Relaxed structures from a DFT study of these cases:
- butyl(dimethylamino)dimethylsilane adsorbed on amorphous Al2O3 with 7.2 OH per nm²
- the reaction O-H* + SiMe2(nBu)(NMe2) → O-SiMe2(nBu)* + HNMe2 (SiMe2(nBu)(NMe2) = butyl(dimethylamino)dimethylsilane) on amorphous Al2O3 with 7.2 OH per nm²
- the reaction SiMe2(nBu)(NMe2) → SiMe2(nBu)* + NMe2* (SiMe2(nBu)(NMe2) = butyl(dimethylamino)dimethylsilane) on amorphous Al2O3 with 7.2 OH per nm²

They can include metastable forms and reference structures, such as a clean host or a free molecule. Learned potentials proposed many of the starting structures, and made any amorphous part.

A slab (Al72C6H42O122Si), relaxed in r2SCAN+rVV10 with the first 104 atoms held:
243
Lattice="14.9465 0 0 -0.4733 14.8365 0 0 0 35" pbc="T T F"
H 10.179 3.767 6
H 2.469 11.185 6
H 1.038 0.044 6.199
H 8.275 7.462 6.199
H 3.041 3.541 6.731
H 10.277 10.959 6.731
O 0.355 0.411 6.761
O 10.582 3.503 6.829
O 7.592 7.829 6.761
O 2.872 10.921 6.829
H 12.92 3.476 7.071
H 5.21 10.895 7.071
O 3.419 3.941 7.52
O 10.655 11.36 7.52
H 5.532 0.909 7.611
H 12.769 8.327 7.611
O 12.959 4.206 7.703
H 6.51 6.627 7.696
O 5.249 11.624 7.703
H 13.746 14.045 7.696
O 0.907 3.279 7.923
O 9.609 5.759 7.856
O 8.144 10.697 7.923
O 1.899 13.177 7.856
O 2.869 1.349 8.008
O 5.553 1.782 8.013
O 10.105 8.767 8.008
O 12.79 9.2 8.013
O 9.796 0.95 8.106
Al 0.861 1.464 8.097
Al 9.611 2.621 8.104
O 7.967 3.343 8.13
Al 11.228 4.802 8.081
O 2.086 8.368 8.106
Al 8.097 8.883 8.097
Al 1.901 10.039 8.104
O 0.257 10.761 8.13
Al 3.518 12.22 8.081
O 6.423 5.827 8.281
O 13.659 13.245 8.281
Al 8.091 5.105 8.485
Al 0.382 12.523 8.485
Al 4.02 2.601 8.626
O 11.853 6.381 8.639
Al 11.257 10.019 8.626
O 4.143 13.8 8.639
O 14.057 1.818 8.656
O 6.348 9.236 8.656
Al 2.06 4.405 8.78
Al 10.14 7.227 8.85
Al 9.296 11.824 8.78
Al 2.43 14.646 8.85
Al 14.329 3.701 8.858
Al 6.619 11.12 8.858
O 3.364 5.818 9.201
O 10.6 13.236 9.201
Al 6.812 2.434 9.336
O 10.482 3.667 9.326
Al 14.049 9.853 9.336
O 2.772 11.086 9.326
Al 10.332 0.011 9.432
O 1.192 0.202 9.424
Al 2.622 7.429 9.432
O 8.428 7.62 9.424
O 5.396 3.583 9.509
O 0.506 5.039 9.528
Al 5.085 5.312 9.5
O 12.633 11.001 9.509
O 7.743 12.458 9.528
Al 12.322 12.73 9.5
O 2.82 3.28 9.972
O 10.057 10.698 9.972
Al 12.64 7.015 10.114
Al 4.93 14.433 10.114
O 6.635 0.832 10.174
Al 13.199 1.684 10.16
O 8.344 5.219 10.245
O 13.872 8.251 10.174
Al 5.489 9.102 10.16
O 0.634 12.638 10.245
O 11.574 0.961 10.329
O 3.864 8.38 10.329
O 13.266 3.426 10.36
O 5.556 10.844 10.36
O 3.74 0.205 10.503
O 10.977 7.623 10.503
O 8.234 2.634 10.619
O 0.524 10.053 10.619
Al 7.493 6.852 10.739
O 1.411 7.275 10.674
Al -0.217 14.27 10.739
O 8.648 14.694 10.674
Al 9.451 3.925 10.781
Al 1.741 11.344 10.781
O 5.783 6.028 10.955
O 13.02 13.446 10.955
O 13.334 5.786 11.122
O 5.624 13.205 11.122
Al 0.323 5.853 11.183
Al 7.559 13.271 11.183
O 14.385 0.993 11.252
O 6.675 8.411 11.252
Al 7.978 1.094 11.604
Al 0.268 8.512 11.604
Al 2.663 3.554 11.643
Al 9.899 10.973 11.642
Al 12.511 4.328 11.702
Al 4.801 11.746 11.703
O 10.706 4.464 11.953
O 2.996 11.886 11.952
Al 2.938 0.413 12.086
Al 11.05 0.92 12.083
Al 10.178 7.83 12.089
Al 3.34 8.341 12.082
O 1.129 4.374 12.198
O 8.62 6.933 12.211
O 8.363 11.795 12.193
O 0.91 14.352 12.208
O 4.005 4.338 12.502
O 11.241 11.758 12.501
O 9.55 1.699 12.57
O 2.819 2.1 12.576
O 0.146 6.92 12.62
O 1.841 9.123 12.568
O 10.058 9.519 12.577
O 7.384 14.338 12.619
O 12.361 2.045 12.662
Al 5.185 5.751 12.69
O 4.652 9.47 12.66
Al 12.425 13.169 12.69
O 6.639 1.698 12.763
O 13.877 9.114 12.771
Al 13.956 1.242 12.897
Al 6.243 8.661 12.898
O 3.726 6.924 13.062
O 10.965 14.339 13.064
O 11.381 7.192 13.179
O 3.67 14.606 13.173
O 6.645 4.771 13.326
O 13.882 12.189 13.323
O 12.7 4.536 13.512
O 6.233 7.07 13.533
O 4.989 11.96 13.516
O 13.474 14.489 13.536
Al 7.821 6.294 13.712
Al 0.117 13.714 13.71
Al 5.426 0.785 13.768
Al 6.649 3.11 13.829
Al 10.839 4.87 13.809
Al 12.663 8.204 13.783
Al 13.885 10.53 13.832
Al 3.128 12.304 13.809
Al 0.69 3.833 13.88
Al 7.92 11.261 13.873
O 14.48 2.516 13.958
Al 3.673 3.433 14.05
O 6.775 9.932 13.961
Al 10.909 10.847 14.044
Al 9.486 2.056 14.314
O 9.11 5.166 14.343
Al 0.344 6.875 14.325
Al 1.776 9.48 14.311
O 1.398 12.584 14.337
Al 7.582 14.293 14.322
O 5.062 2.446 14.492
Al 12.558 2.796 14.458
O 10.798 3.18 14.534
O 12.3 9.87 14.499
Al 4.843 10.221 14.457
O 3.086 10.607 14.533
H 0.98 11.674 14.649
H 8.691 4.257 14.659
O 8.077 2.928 14.799
O 2.063 3.106 14.8
O 0.115 5.2 14.807
O 0.368 10.351 14.802
O 9.293 10.539 14.787
O 7.347 12.621 14.809
O 1.356 0.055 14.913
O 9.5 0.332 14.88
O 3.961 5.088 14.905
Al 3.503 6.983 14.934
O 13.629 7.215 14.918
O 8.571 7.467 14.924
O 1.788 7.757 14.876
O 11.198 12.5 14.908
Al 10.742 14.398 14.935
O 5.92 14.637 14.903
Al 13.166 5.437 15.094
Al 5.453 12.863 15.104
O 12.306 1.1 15.175
O 4.597 8.524 15.17
O 11.389 5.757 15.343
O 3.676 13.197 15.344
Al 1.551 1.628 15.684
Al 8.769 9.06 15.656
O 13.112 3.795 15.943
H 4.011 5.02 15.876
Al 9.865 6.519 15.867
O 5.396 11.214 15.941
H 11.238 12.447 15.881
Al 2.155 13.956 15.887
H 12.616 0.991 16.083
H 4.943 8.402 16.063
H 13.917 3.405 16.344
H 6.201 10.832 16.349
O 10.268 8.3 16.373
O 2.99 0.874 16.531
O 3.579 6.676 16.69
O 10.83 14.092 16.694
O 0.325 2.188 16.784
O 7.571 9.616 16.783
H 4.839 3.411 17.036
H 5.915 0.598 17.146
H 10.848 8.586 17.077
O 9.169 5.866 17.291
H 3.034 7.188 17.285
O 1.46 13.237 17.286
H 10.24 14.557 17.285
H 1.449 12.286 17.391
H 3.144 3.762 17.471
H 9.292 4.948 17.527
H 0.136 1.657 17.56
H 7.428 9.127 17.595
H 6.695 13.221 17.589
C 4.049 3.222 17.768
Si 3.758 1.39 17.943
H 4.227 13.295 17.941
C 5.396 0.515 18.108
H 5.549 11.204 18.637
C 6.271 13.244 18.604
C 4.89 13.894 18.575
H 4.377 3.653 18.717
H 5.995 1.107 18.814
H 7.235 11.37 19.143
C 6.249 11.838 19.186
H 6.954 13.877 19.182
H 1.796 14.831 19.313
C 2.63 1.024 19.375
H 1.767 1.695 19.381
H 4.455 13.84 19.58
H 5.928 11.859 20.23
H 3.15 1.155 20.327

A slab (Al72C6H42O122Si), relaxed in r2SCAN+rVV10 with the first 104 atoms held:
243
Lattice="14.9465 0 0 -0.4733 14.8365 0 0 0 35" pbc="T T F"
H 10.179 3.767 6
H 2.469 11.185 6
H 1.038 0.044 6.198
H 8.275 7.462 6.198
H 3.041 3.541 6.731
H 10.277 10.959 6.731
O 0.355 0.411 6.761
O 10.582 3.503 6.828
O 7.592 7.829 6.761
O 2.872 10.921 6.828
H 12.92 3.476 7.071
H 5.21 10.894 7.071
O 3.419 3.941 7.52
O 10.655 11.36 7.52
H 5.532 0.909 7.611
H 12.769 8.327 7.611
O 12.959 4.206 7.703
H 6.51 6.627 7.696
O 5.249 11.624 7.703
H 13.746 14.045 7.696
O 0.908 3.279 7.923
O 9.609 5.759 7.856
O 8.144 10.697 7.923
O 1.899 13.177 7.856
O 2.869 1.349 8.008
O 5.553 1.782 8.013
O 10.106 8.767 8.008
O 12.79 9.2 8.013
O 9.796 0.95 8.106
Al 0.861 1.464 8.097
Al 9.611 2.621 8.104
O 7.967 3.343 8.13
Al 11.228 4.802 8.081
O 2.086 8.368 8.106
Al 8.097 8.882 8.097
Al 1.901 10.039 8.104
O 0.257 10.761 8.13
Al 3.518 12.22 8.081
O 6.422 5.827 8.281
O 13.659 13.245 8.281
Al 8.092 5.105 8.485
Al 0.382 12.523 8.485
Al 4.02 2.601 8.626
O 11.853 6.381 8.639
Al 11.257 10.019 8.626
O 4.143 13.8 8.639
O 14.058 1.818 8.656
O 6.348 9.236 8.656
Al 2.06 4.405 8.78
Al 10.14 7.227 8.85
Al 9.296 11.824 8.78
Al 2.43 14.646 8.85
Al 14.329 3.702 8.858
Al 6.62 11.12 8.858
O 3.364 5.818 9.201
O 10.6 13.236 9.201
Al 6.812 2.434 9.336
O 10.482 3.667 9.326
Al 14.048 9.853 9.336
O 2.772 11.086 9.326
Al 10.332 0.011 9.432
O 1.192 0.202 9.424
Al 2.622 7.429 9.432
O 8.428 7.62 9.424
O 5.396 3.583 9.509
O 0.506 5.039 9.528
Al 5.085 5.312 9.5
O 12.633 11.001 9.509
O 7.743 12.458 9.528
Al 12.322 12.73 9.5
O 2.82 3.28 9.972
O 10.057 10.698 9.972
Al 12.64 7.015 10.114
Al 4.93 14.433 10.114
O 6.635 0.832 10.174
Al 13.199 1.684 10.16
O 8.344 5.219 10.245
O 13.872 8.251 10.174
Al 5.489 9.102 10.16
O 0.634 12.638 10.245
O 11.574 0.961 10.329
O 3.864 8.38 10.329
O 13.266 3.426 10.36
O 5.556 10.844 10.36
O 3.74 0.205 10.503
O 10.977 7.623 10.503
O 8.234 2.634 10.619
O 0.524 10.052 10.619
Al 7.493 6.852 10.739
O 1.411 7.275 10.674
Al -0.216 14.27 10.739
O 8.648 14.694 10.674
Al 9.451 3.925 10.781
Al 1.741 11.344 10.781
O 5.783 6.028 10.955
O 13.02 13.446 10.955
O 13.334 5.786 11.122
O 5.624 13.205 11.122
Al 0.322 5.853 11.183
Al 7.559 13.271 11.183
O 14.385 0.993 11.252
O 6.675 8.411 11.252
Al 7.978 1.094 11.604
Al 0.268 8.512 11.604
Al 2.663 3.555 11.643
Al 9.898 10.972 11.643
Al 12.511 4.328 11.701
Al 4.801 11.747 11.702
O 10.706 4.464 11.953
O 2.997 11.885 11.952
Al 2.938 0.414 12.086
Al 11.05 0.92 12.083
Al 10.177 7.829 12.088
Al 3.34 8.341 12.083
O 1.129 4.376 12.198
O 8.62 6.932 12.211
O 8.362 11.794 12.193
O 0.911 14.352 12.207
O 4.005 4.337 12.503
O 11.24 11.758 12.503
O 9.55 1.698 12.571
O 2.817 2.101 12.577
O 0.145 6.92 12.621
O 1.841 9.122 12.568
O 10.056 9.517 12.576
O 7.384 14.338 12.62
O 12.361 2.046 12.661
Al 5.185 5.751 12.689
O 4.652 9.469 12.661
Al 12.425 13.169 12.688
O 6.639 1.698 12.763
O 13.874 9.113 12.77
Al 13.955 1.242 12.897
Al 6.243 8.661 12.898
O 3.726 6.923 13.062
O 10.966 14.34 13.065
O 11.379 7.19 13.179
O 3.67 14.608 13.173
O 6.645 4.771 13.327
O 13.881 12.188 13.324
O 12.7 4.536 13.511
O 6.232 7.07 13.533
O 4.989 11.959 13.515
O 13.474 14.488 13.535
Al 7.82 6.293 13.712
Al 0.117 13.712 13.709
Al 5.428 0.785 13.768
Al 6.648 3.11 13.83
Al 10.839 4.872 13.808
Al 12.661 8.203 13.783
Al 13.884 10.529 13.832
Al 3.127 12.301 13.809
Al 0.69 3.834 13.879
Al 7.92 11.26 13.873
O 14.482 2.515 13.956
O 6.775 9.93 13.962
Al 10.909 10.85 14.047
Al 3.671 3.431 14.05
Al 9.486 2.057 14.314
O 9.11 5.167 14.345
Al 0.343 6.876 14.325
Al 1.775 9.479 14.311
O 1.398 12.582 14.333
Al 7.583 14.293 14.324
O 5.062 2.446 14.493
Al 12.557 2.798 14.456
O 10.797 3.181 14.532
O 12.299 9.87 14.499
Al 4.843 10.218 14.457
O 3.086 10.605 14.534
H 0.98 11.673 14.647
H 8.691 4.257 14.66
O 8.077 2.928 14.799
O 2.06 3.106 14.802
O 0.114 5.2 14.807
O 0.367 10.348 14.802
O 9.293 10.54 14.786
O 7.347 12.62 14.809
O 1.356 0.052 14.912
O 9.502 0.332 14.883
O 3.957 5.086 14.906
Al 3.502 6.981 14.935
O 13.628 7.215 14.918
O 8.568 7.467 14.925
O 1.788 7.756 14.877
O 11.194 12.502 14.913
Al 10.746 14.401 14.935
O 5.92 14.637 14.904
Al 13.166 5.437 15.094
Al 5.453 12.863 15.103
O 12.309 1.104 15.168
O 4.596 8.522 15.171
O 11.389 5.757 15.343
O 3.675 13.196 15.343
Al 1.545 1.626 15.681
Al 8.768 9.06 15.654
O 13.112 3.793 15.941
H 4.006 5.017 15.878
Al 9.865 6.518 15.866
O 5.395 11.214 15.94
H 11.239 12.451 15.885
Al 2.156 13.957 15.887
H 12.621 0.991 16.075
H 4.942 8.399 16.064
H 13.915 3.401 16.343
H 6.2 10.833 16.349
O 10.268 8.3 16.371
O 2.986 0.874 16.531
O 3.577 6.676 16.691
O 10.852 14.107 16.697
O 0.315 2.175 16.783
O 7.573 9.617 16.784
H 4.83 3.411 17.041
H 5.906 0.603 17.148
H 10.853 8.589 17.071
O 9.172 5.867 17.293
H 3.036 7.193 17.286
O 1.461 13.234 17.284
H 10.27 14.58 17.29
H 1.452 12.283 17.387
H 0.106 1.62 17.537
H 3.134 3.761 17.474
H 9.295 4.949 17.528
H 7.439 9.135 17.602
H 6.69 13.227 17.585
C 4.039 3.222 17.772
Si 3.749 1.39 17.945
H 4.225 13.295 17.941
C 5.388 0.518 18.111
H 5.556 11.207 18.641
C 6.27 13.25 18.602
C 4.887 13.895 18.576
H 4.366 3.654 18.721
H 5.987 1.11 18.817
H 7.244 11.382 19.139
C 6.257 11.845 19.186
H 6.953 13.887 19.176
H 1.779 14.829 19.308
C 2.616 1.021 19.374
H 1.755 1.694 19.378
H 4.453 13.839 19.581
H 5.94 11.867 20.231
H 3.134 1.147 20.328

A slab (Al72C8H49NO122Si), relaxed in r2SCAN+rVV10 with the first 104 atoms held:
253
Lattice="14.9465 0 0 -0.4733 14.8365 0 0 0 35" pbc="T T F"
H 10.179 3.767 6
H 2.469 11.185 6
H 1.038 0.044 6.198
H 8.275 7.462 6.198
H 3.041 3.541 6.731
H 10.277 10.959 6.731
O 0.355 0.411 6.761
O 10.582 3.503 6.828
O 7.592 7.829 6.761
O 2.872 10.921 6.828
H 12.92 3.476 7.071
H 5.21 10.894 7.071
O 3.419 3.941 7.52
O 10.655 11.36 7.52
H 5.532 0.909 7.611
H 12.769 8.327 7.611
O 12.959 4.206 7.703
H 6.51 6.627 7.696
O 5.249 11.624 7.703
H 13.746 14.045 7.696
O 0.908 3.279 7.923
O 9.609 5.759 7.856
O 8.144 10.697 7.923
O 1.899 13.177 7.856
O 2.869 1.349 8.008
O 5.553 1.782 8.013
O 10.106 8.767 8.008
O 12.79 9.2 8.013
O 9.796 0.95 8.106
Al 0.861 1.464 8.097
Al 9.611 2.621 8.104
O 7.967 3.343 8.13
Al 11.228 4.802 8.081
O 2.086 8.368 8.106
Al 8.097 8.882 8.097
Al 1.901 10.039 8.104
O 0.257 10.761 8.13
Al 3.518 12.22 8.081
O 6.422 5.827 8.281
O 13.659 13.245 8.281
Al 8.092 5.105 8.485
Al 0.382 12.523 8.485
Al 4.02 2.601 8.626
O 11.853 6.381 8.639
Al 11.257 10.019 8.626
O 4.143 13.8 8.639
O 14.058 1.818 8.656
O 6.348 9.236 8.656
Al 2.06 4.405 8.78
Al 10.14 7.227 8.85
Al 9.296 11.824 8.78
Al 2.43 14.646 8.85
Al 14.329 3.702 8.858
Al 6.62 11.12 8.858
O 3.364 5.818 9.201
O 10.6 13.236 9.201
Al 6.812 2.434 9.336
O 10.482 3.667 9.326
Al 14.048 9.853 9.336
O 2.772 11.086 9.326
Al 10.332 0.011 9.432
O 1.192 0.202 9.424
Al 2.622 7.429 9.432
O 8.428 7.62 9.424
O 5.396 3.583 9.509
O 0.506 5.039 9.528
Al 5.085 5.312 9.5
O 12.633 11.001 9.509
O 7.743 12.458 9.528
Al 12.322 12.73 9.5
O 2.82 3.28 9.972
O 10.057 10.698 9.972
Al 12.64 7.015 10.114
Al 4.93 14.433 10.114
O 6.635 0.832 10.174
Al 13.199 1.684 10.16
O 8.344 5.219 10.245
O 13.872 8.251 10.174
Al 5.489 9.102 10.16
O 0.634 12.638 10.245
O 11.574 0.961 10.329
O 3.864 8.38 10.329
O 13.266 3.426 10.36
O 5.556 10.844 10.36
O 3.74 0.205 10.503
O 10.977 7.623 10.503
O 8.234 2.634 10.619
O 0.524 10.052 10.619
Al 7.493 6.852 10.739
O 1.411 7.275 10.674
Al -0.216 14.27 10.739
O 8.648 14.694 10.674
Al 9.451 3.925 10.782
Al 1.741 11.344 10.782
O 5.783 6.028 10.955
O 13.02 13.446 10.955
O 13.334 5.786 11.122
O 5.624 13.205 11.122
Al 0.322 5.853 11.183
Al 7.559 13.271 11.183
O 14.385 0.993 11.252
O 6.675 8.411 11.252
Al 7.978 1.094 11.604
Al 0.268 8.512 11.604
Al 2.659 3.531 11.641
Al 9.879 10.978 11.646
Al 12.509 4.327 11.702
Al 4.797 11.751 11.709
O 3.001 11.893 11.94
O 10.701 4.458 11.96
Al 2.943 0.381 12.092
Al 11.053 0.919 12.084
Al 10.175 7.835 12.085
Al 3.329 8.309 12.067
O 1.127 4.367 12.193
O 8.62 6.929 12.208
O 8.332 11.792 12.205
O 0.902 14.377 12.204
O 4.006 4.32 12.478
O 11.239 11.765 12.498
O 9.552 1.698 12.571
O 2.854 2.077 12.58
O 0.134 6.921 12.612
O 1.845 9.127 12.56
O 10.053 9.523 12.577
O 7.391 14.334 12.625
O 6.613 1.704 12.72
O 12.368 2.036 12.672
Al 5.177 5.728 12.682
O 4.642 9.39 12.674
Al 12.436 13.185 12.686
O 13.921 9.116 12.825
Al 13.972 1.234 12.903
Al 6.243 8.636 12.906
O 3.678 6.877 13.039
O 10.969 14.34 13.063
O 11.385 7.223 13.177
O 3.647 14.541 13.216
O 6.654 4.752 13.296
O 13.914 12.201 13.313
O 12.689 4.53 13.514
O 6.217 7.042 13.527
O 5.018 11.851 13.502
O 13.486 14.477 13.528
Al 5.41 0.783 13.736
Al 7.809 6.263 13.692
Al 0.168 13.726 13.732
Al 6.643 3.095 13.809
Al 10.821 4.831 13.82
Al 12.651 8.221 13.801
Al 13.854 10.565 13.804
Al 0.681 3.844 13.876
Al 7.819 11.306 13.884
Al 3.253 12.394 13.853
O 14.479 2.52 13.963
Al 3.677 3.415 14.022
O 6.751 9.894 14.03
Al 10.883 10.876 14.041
Al 9.482 2.032 14.317
Al 0.315 6.886 14.315
Al 1.832 9.498 14.284
Al 7.541 14.283 14.335
O 9.1 5.157 14.359
Al 4.826 10.217 14.402
O 1.543 12.734 14.362
O 5.06 2.443 14.478
Al 12.562 2.781 14.461
O 10.796 3.157 14.547
O 12.297 9.904 14.494
O 3.101 10.63 14.566
H 8.665 4.219 14.657
O 9.249 10.591 14.745
O 8.083 2.939 14.774
O 2.065 3.137 14.777
O 0.098 5.213 14.798
O 0.405 10.448 14.79
H 0.823 11.383 14.832
O 9.49 0.308 14.876
O 4.023 5.068 14.868
Al 3.455 6.941 14.887
O 13.612 7.226 14.932
O 8.538 7.466 14.891
O 1.744 7.789 14.854
O 11.201 12.507 14.913
O 7.254 12.622 14.883
Al 10.736 14.401 14.928
O 5.939 14.785 14.895
O 1.231 0.101 14.988
Al 13.149 5.435 15.089
O 4.543 8.467 15.142
O 12.305 1.089 15.185
O 11.374 5.754 15.332
O 3.788 13.164 15.504
Al 8.753 9.079 15.557
Al 1.553 1.67 15.688
Al 5.579 13.193 15.732
H 4.042 5.01 15.84
Al 9.848 6.533 15.825
Al 2.119 13.883 15.795
O 13.112 3.795 15.944
H 11.237 12.482 15.888
H 12.464 1.022 16.136
H 4.836 8.359 16.055
O 3.048 0.851 16.328
H 13.933 3.429 16.338
O 10.271 8.338 16.265
O 5.327 10.903 16.295
H 6.247 10.494 16.473
O 3.398 6.585 16.634
O 7.604 9.633 16.748
O 10.845 14.135 16.706
O 0.418 2.321 16.834
H 3.755 1.139 16.906
H 2.736 9.076 16.865
H 10.851 8.64 16.964
H 2.063 10.723 17.094
H 2.711 6.972 17.173
O 1.476 13.123 17.216
H 10.074 14.331 17.238
O 9.171 5.961 17.296
H 5.744 0.593 17.366
N 6.294 13.603 17.353
H 7.491 9.095 17.535
C 2.736 9.962 17.494
H 7.682 12.035 17.499
H 0.19 1.828 17.623
H 9.297 5.057 17.582
H 5.863 7.897 17.562
H 0.679 13.448 17.631
Si 4.401 10.712 17.816
C 6.449 0.023 17.979
C 7.357 12.927 18.039
H 7.343 0.661 18.092
H 6.699 5.594 18.227
H 8.245 13.576 18.155
H 3.626 13.04 18.266
H 2.349 9.673 18.478
H 4.507 7.662 18.614
C 5.512 8.088 18.587
C 4.105 12.237 18.817
C 5.445 9.585 18.897
H 6.444 10.025 19.01
H 5.537 14.746 18.986
H 7.087 12.618 19.068
C 6.359 5.8 19.244
H 5.339 5.422 19.35
H 5 12.6 19.316
H 7.449 7.645 19.435
C 6.414 7.294 19.528
H 3.389 11.913 19.582
H 7.003 5.241 19.925
H 4.987 9.708 19.888
H 6.113 7.498 20.562
